Relaxed structures from a DFT study of the reaction O-Hf(NEtMe)3* + MeOH → O-Hf(NEtMe)2(OMe)* + HNEtMe (co-reactant's ligand exchange; following O-H* + Hf(NEtMe)4 → O-Hf(NEtMe)3* + HNEtMe; the grafted Hf is bonded to one O and one OH of the surface) on α-cristobalite SiO2(101) with 4.9 single silanols per nm²

They can include metastable forms and reference structures, such as a clean host or a free molecule. Learned potentials proposed many of the starting structures, and made any amorphous part.

A slab (C7H34HfN2O65Si32), relaxed in r2SCAN+rVV10 with the first 40 atoms held:
141
Lattice="12.8567 0 0 -2.0524 12.6918 0 0 0 27.5" pbc="T T F"
H 7.08 2.814 6
H 3.353 5.987 6
H -0.375 9.16 6
H 8.755 12.333 6
H 1.73 0.184 6.474
H 10.859 3.357 6.474
H 7.132 6.53 6.474
H 3.405 9.703 6.474
O 5.86 1.102 7.332
O 2.133 4.275 7.332
O 11.262 7.448 7.332
O 7.535 10.621 7.332
Si 6.589 2.542 7.355
Si 2.862 5.715 7.355
Si -0.866 8.888 7.355
Si 8.264 12.061 7.355
Si 2.254 0.295 7.843
O 9.267 0.518 7.773
Si 11.383 3.467 7.843
O 5.539 3.691 7.773
Si 7.656 6.64 7.843
O 1.812 6.864 7.773
Si 3.929 9.813 7.843
O 10.941 10.037 7.773
O 0 2.816 7.898
O 9.129 5.989 7.898
O 5.402 9.162 7.898
O 1.675 12.335 7.898
Si 5.232 0.017 8.345
O 2.383 1.84 8.29
Si 1.505 3.19 8.345
O 11.512 5.013 8.29
Si 10.634 6.363 8.345
O 7.785 8.186 8.29
Si 6.907 9.536 8.345
O 4.058 11.358 8.29
O 7.806 2.577 8.414
O 4.078 5.75 8.414
O 0.351 8.923 8.414
O 9.481 12.096 8.414
Si 1.65 8.062 8.849
Si 9.107 1.719 8.853
O 10.407 2.676 8.864
Si 5.379 4.894 8.851
O 6.68 5.85 8.862
O 2.951 9.021 8.863
Si 10.78 11.237 8.853
O -0.776 12.194 8.863
O 5.222 0.679 9.818
O 1.522 3.827 9.825
O 10.658 7.005 9.824
O 6.918 10.184 9.824
O 1.462 7.441 10.327
O 10.584 10.657 10.347
O 8.931 1.143 10.356
O 5.206 4.326 10.353
O 9.203 5.349 11.247
O 5.465 8.532 11.248
O 1.727 11.728 11.248
Si 4.555 0.455 11.27
O 0.076 2.171 11.262
Si 0.856 3.591 11.271
Si 9.989 6.766 11.266
Si 6.262 9.939 11.272
O 3.565 1.669 11.65
O -0.167 4.8 11.595
O 8.971 7.973 11.598
O 5.242 11.141 11.633
Si 9.415 1.36 11.888
Si 5.68 4.555 11.885
Si 1.942 7.685 11.854
Si 11.085 10.857 11.876
O 3.412 7.071 12.121
O -0.305 10.233 12.097
O 10.88 0.748 12.156
O 7.144 3.93 12.153
O 2.074 9.258 12.155
O 9.521 2.926 12.261
O 5.813 6.122 12.251
O -1.654 12.423 12.251
O 5.76 0.486 12.358
Si 12.435 1.112 12.392
O 2.007 3.631 12.403
Si 8.693 4.305 12.383
O 11.146 6.786 12.398
Si 4.948 7.48 12.374
O 7.429 9.962 12.392
Si 1.245 10.633 12.357
Si -0.382 5.927 12.742
Si 8.751 9.097 12.747
Si 5.011 12.31 12.721
O 8.353 0.58 12.838
Si 3.343 2.804 12.799
O 4.621 3.801 12.84
O 0.888 6.924 12.82
O 10.029 10.084 12.834
O 5.143 8.161 13.844
O 1.553 11.215 13.807
O -0.183 1.768 13.864
O 8.927 4.975 13.852
H 0.714 1.693 14.221
O 3.031 2.175 14.248
H 9.837 4.942 14.179
O -0.725 5.216 14.167
H 6.042 8.13 14.198
O 8.399 8.38 14.166
O 4.628 11.64 14.179
H 8.789 7.516 14.336
H -0.278 4.387 14.369
H 4.912 10.736 14.367
H 6.298 2.337 14.469
H 3.771 1.804 14.792
H 2.246 8.548 15.015
H -0.684 11.338 15.095
C 6.244 1.846 15.445
Hf 2.454 11.826 15.446
O 5.098 1.026 15.525
H 7.161 1.264 15.585
C 1.944 8.596 16.064
H 1.069 9.247 16.144
C -0.647 11.772 16.095
H -1.267 12.68 16.083
H 6.202 2.619 16.218
H 1.643 7.594 16.371
N 3.493 10.448 16.542
N 0.723 12.031 16.474
H 3.947 8.426 16.82
H -1.128 11.066 16.789
C 3.087 9.108 16.923
H 4.983 11.888 16.938
H 5.563 10.217 16.961
C 4.708 10.864 17.214
H 2.946 1.948 17.339
H 1.353 1.35 17.82
C 0.87 12.535 17.831
C 2.423 1.273 18.02
H 2.799 9.081 17.987
H 1.934 12.497 18.107
H 4.602 10.842 18.309
H 0.356 11.863 18.538
H 2.594 1.611 19.044

A slab (C7H34HfN2O65Si32), relaxed in r2SCAN+rVV10 with the first 40 atoms held:
141
Lattice="12.8567 0 0 -2.0524 12.6918 0 0 0 27.5" pbc="T T F"
H 7.08 2.814 6
H 3.353 5.987 6
H -0.375 9.16 6
H 8.755 12.333 6
H 1.73 0.184 6.474
H 10.859 3.357 6.474
H 7.132 6.53 6.474
H 3.405 9.703 6.474
O 5.86 1.102 7.332
O 2.133 4.275 7.332
O 11.262 7.448 7.332
O 7.535 10.621 7.332
Si 6.589 2.542 7.355
Si 2.862 5.715 7.355
Si -0.866 8.888 7.355
Si 8.264 12.061 7.355
Si 2.254 0.294 7.843
O 9.266 0.518 7.774
Si 11.383 3.467 7.843
O 5.539 3.691 7.774
Si 7.656 6.64 7.843
O 1.812 6.864 7.774
Si 3.929 9.813 7.843
O 10.942 10.037 7.774
O 0 2.816 7.898
O 9.129 5.989 7.898
O 5.402 9.162 7.898
O 1.675 12.335 7.898
Si 5.232 0.017 8.345
O 2.383 1.84 8.29
Si 1.505 3.19 8.345
O 11.512 5.013 8.29
Si 10.634 6.363 8.345
O 7.785 8.186 8.29
Si 6.907 9.536 8.345
O 4.058 11.358 8.29
O 7.806 2.577 8.414
O 4.078 5.75 8.414
O 0.351 8.923 8.414
O 9.48 12.096 8.414
Si 1.65 8.062 8.849
Si 9.107 1.719 8.853
O 10.407 2.676 8.865
Si 5.379 4.894 8.851
O 6.68 5.851 8.862
O 2.951 9.021 8.863
Si 10.78 11.238 8.853
O -0.776 12.194 8.863
O 5.218 0.666 9.823
O 1.52 3.833 9.823
O 10.653 7.008 9.823
O 6.921 10.192 9.82
O 1.47 7.44 10.329
O 10.584 10.662 10.349
O 8.933 1.143 10.357
O 5.207 4.323 10.352
O 5.443 8.553 11.23
Si 4.55 0.467 11.279
O 0.07 2.185 11.262
Si 0.85 3.606 11.267
O 9.19 5.363 11.25
Si 9.979 6.778 11.265
Si 6.248 9.956 11.261
O 1.703 11.752 11.292
O 3.572 1.699 11.634
O -0.174 4.817 11.588
O 8.963 7.99 11.592
O 5.237 11.167 11.615
Si 9.41 1.37 11.89
Si 5.676 4.567 11.884
Si 1.938 7.698 11.857
Si 11.076 10.868 11.881
O 3.407 7.092 12.147
O 2.063 9.273 12.147
O -0.32 10.238 12.116
O 10.875 0.762 12.167
O 7.137 3.943 12.167
O 5.81 6.14 12.226
O -1.66 12.437 12.249
O 9.515 2.938 12.25
O 5.756 0.5 12.366
Si 12.431 1.127 12.393
O 1.999 3.65 12.4
Si 8.688 4.316 12.387
O 11.136 6.8 12.397
Si 4.95 7.497 12.364
O 7.407 9.969 12.39
Si 1.229 10.64 12.388
Si -0.391 5.941 12.736
Si 8.734 9.111 12.74
Si 5.007 12.321 12.72
O 8.348 0.594 12.842
Si 3.338 2.823 12.79
O 4.611 3.826 12.842
O 0.879 6.938 12.82
O 10.006 10.102 12.83
O 5.185 8.18 13.829
O -0.184 1.783 13.865
O 8.931 4.978 13.857
O 1.529 11.182 13.852
H 0.727 1.766 14.191
O 3.019 2.182 14.231
H 9.845 4.952 14.174
O -0.735 5.226 14.161
H 6.097 8.154 14.151
O 8.373 8.394 14.159
O 4.645 11.624 14.17
H 4.971 10.73 14.343
H -0.295 4.393 14.359
H 8.793 7.55 14.355
H 6.109 2.381 14.616
H 3.74 1.724 14.745
H 2.538 8.521 14.758
H -1.063 10.635 15.088
H 2.022 0.205 15.393
H 10.593 11.897 15.41
O 4.961 0.9 15.486
C 6.081 1.761 15.518
Hf 2.487 11.648 15.521
H 7.018 1.197 15.569
C 2.291 8.368 15.811
C -1.429 11.339 15.839
H 2.122 7.301 15.959
H 1.353 8.889 16.026
C -0.309 12.286 16.261
H 6.024 2.42 16.389
H 4.339 8.318 16.454
N 3.642 10.294 16.504
C 3.42 8.874 16.692
H 11.045 10.765 16.685
N 0.886 11.611 16.753
H 5.735 10.294 16.873
H 1.373 0.302 17.02
H 4.939 11.86 17.065
C 4.808 10.781 17.214
H 3.195 8.663 17.75
H -0.034 10.146 17.993
C 0.696 10.967 18.033
H 4.729 10.611 18.297
H 1.64 10.55 18.384
H 0.339 11.681 18.789

A slab (C7H34HfN2O65Si32), relaxed in r2SCAN+rVV10 with the first 40 atoms held:
141
Lattice="12.8567 0 0 -2.0524 12.6918 0 0 0 27.5" pbc="T T F"
H 7.08 2.814 6
H 3.353 5.987 6
H -0.375 9.16 6
H 8.755 12.333 6
H 1.73 0.184 6.474
H 10.859 3.357 6.474
H 7.132 6.53 6.474
H 3.405 9.703 6.474
O 5.86 1.102 7.332
O 2.133 4.275 7.332
O 11.262 7.448 7.332
O 7.535 10.621 7.332
Si 6.589 2.542 7.355
Si 2.862 5.715 7.355
Si -0.866 8.888 7.355
Si 8.264 12.061 7.355
Si 2.254 0.295 7.843
O 9.267 0.518 7.773
Si 11.383 3.467 7.843
O 5.539 3.691 7.773
Si 7.656 6.64 7.843
O 1.812 6.864 7.773
Si 3.929 9.813 7.843
O 10.941 10.037 7.773
O 0 2.816 7.898
O 9.129 5.989 7.898
O 5.402 9.162 7.898
O 1.675 12.335 7.898
Si 5.232 0.017 8.345
O 2.383 1.84 8.29
Si 1.505 3.19 8.345
O 11.512 5.013 8.29
Si 10.634 6.363 8.345
O 7.785 8.186 8.29
Si 6.907 9.536 8.345
O 4.058 11.358 8.29
O 7.806 2.577 8.414
O 4.078 5.75 8.414
O 0.351 8.923 8.414
O 9.481 12.096 8.414
Si 10.777 11.24 8.846
Si 9.108 1.72 8.852
O 10.408 2.677 8.863
Si 5.376 4.893 8.859
O 6.681 5.845 8.864
Si 1.646 8.064 8.85
O 2.952 9.017 8.866
O -0.772 12.189 8.865
O 1.538 3.867 9.8
O 10.652 7.004 9.826
O 6.986 10.144 9.829
O 5.229 0.608 9.859
O 1.413 7.488 10.341
O 10.548 10.68 10.34
O 8.939 1.147 10.353
O 5.181 4.346 10.37
O 0.168 2.117 11.178
Si 0.89 3.567 11.237
Si 4.632 0.361 11.342
O 9.222 5.341 11.261
Si 10.008 6.757 11.281
O 5.474 8.522 11.257
Si 6.311 9.91 11.266
O 1.793 11.638 11.36
O 5.332 11.164 11.529
O -0.184 4.715 11.601
O 8.999 7.962 11.643
O 3.626 1.562 11.737
Si 9.439 1.361 11.88
Si 5.668 4.541 11.907
Si 1.931 7.634 11.865
Si 11.077 10.861 11.855
O 3.413 7.02 12.004
O -0.327 10.181 12.004
O 10.924 0.768 12.109
O 7.142 3.919 12.11
Si 12.477 1.118 12.338
O 9.531 2.925 12.263
O 2.07 3.62 12.33
O 5.777 6.099 12.33
O 2.033 9.181 12.323
O -1.615 12.417 12.27
Si 8.683 4.295 12.381
O 11.189 6.753 12.387
Si 4.922 7.471 12.368
O 7.44 9.894 12.421
Si 1.19 10.559 12.408
O 5.816 0.355 12.453
Si -0.378 5.848 12.743
Si 5.124 12.212 12.742
O 8.41 0.565 12.838
Si 3.357 2.758 12.8
O 0.922 6.806 12.826
Si 8.795 9.089 12.795
O 10.033 10.125 12.84
O 4.644 3.735 12.869
O -0.145 1.854 13.78
O 5.07 8.122 13.848
O 8.843 4.951 13.861
H 5.064 9.086 13.93
O 1.275 11.143 13.908
H 0.787 1.923 14.05
O 5.022 11.298 14.073
O 2.868 2.21 14.239
H -0.478 4.194 14.235
O -0.716 5.127 14.166
H 9.747 5.077 14.176
O 8.705 8.427 14.269
H 8.135 7.658 14.367
H 0.093 8.538 14.626
H 3.209 1.486 14.81
H 4.447 11.5 14.836
H -1.186 9.731 14.932
H 11.341 8.021 15.138
C -0.752 8.787 15.272
H 1.112 0.078 15.611
Hf 1.614 11.291 15.82
H 1.331 1.701 16.237
O 3.507 11.288 16.269
N 3.011 0.454 16.408
C 1.554 0.645 16.442
C -0.322 8.873 16.721
H 4.886 9.818 16.718
N 0.662 9.918 16.94
H 3.49 2.413 17.036
H 0.09 7.907 17.048
C 4.511 10.762 17.12
H 4.803 1.236 17.174
H 5.341 11.469 17.183
C 3.726 1.372 17.289
H -1.199 9.066 17.359
C 0.874 0.23 17.741
H 12.66 0.43 17.679
H -1.04 11.855 17.923
H 4.116 10.589 18.124
H 3.481 1.223 18.348
C 1.061 10.024 18.335
H 1.752 10.865 18.491
H 1.265 0.783 18.596
H 1.569 9.116 18.684
H 0.199 10.205 18.992
